CsGaTc2O6 (P4/mmm)

CsGaTc2O6 was derived from CsGaRe2O6 (P4/mmm; itself a randomly generated crystal) by replacing Re by Tc.

How was it computed?
VASP relaxed the cell in PBEsol, with PBE PAW potentials (O, Ga_d, Tc_pv, Cs_sv), a 520 eV cutoff, Gaussian smearing of 0.1 eV. That geometry also served for revPBE (Quantum ESPRESSO). A copy was also relaxed with the machine-learned potential CHGNet 0.3.0.

Computing times, on virtual CPUs of a shared server
Method | k-points | One run
PBEsol (VASP) | 6×6×9 | not given
revPBE (Quantum ESPRESSO) | 6×6×9 | 2.4 min on 4 CPUs
CHGNet 0.3.0 | n/a | under 1 s on 1 CPU
One run is the wall time to compute the 10-atom cell from scratch, at fixed geometry with those k-points, plus any analysis of its bands, orbitals and charges, which differs between methods.

The density of states is a broadened average over interpolated bands, and can be 20% or more from the value at the Fermi level itself.

Where are the atoms?
The crystal is tetragonal (P4/mmm). Its primitive cell in JSON:
{"lattice_angstrom": [[-5.9115, 0.0, 0.0], [0.0, -5.9115, 0.0], [0.0, 0.0, 3.7316]], "species": ["O", "O", "O", "O", "O", "O", "Ga", "Cs", "Tc", "Tc"], "fractional": [[0.5, 0.0, 0.5], [0.7768, 0.2232, 0.0], [0.2232, 0.2232, 0.0], [0.0, 0.5, 0.5], [0.7768, 0.7768, 0.0], [0.2232, 0.7768, 0.0], [0.0, 0.0, 0.0], [0.5, 0.5, 0.5], [0.5, 0.0, 0.0], [0.0, 0.5, 0.0]]}

What is known of its stability?
At 0 K, CHGNet 0.3.0 finds it unstable, with imaginary vibration at the zone centre (down to 79i cm⁻¹).

What does the calculation predict?
Formation energy (eV/atom): PBEsol gives −1.451
Volume per atom (Å³): PBEsol gives 13.04, CHGNet 0.3.0 gives 13.60
Bulk modulus (GPa): CHGNet 0.3.0 gives 153
Density of states at E_F (states/eV per atom): PBEsol gives 0.67, revPBE gives 0.61

It has no band gap in PBEsol, and the states at the Fermi level are mainly Tc d.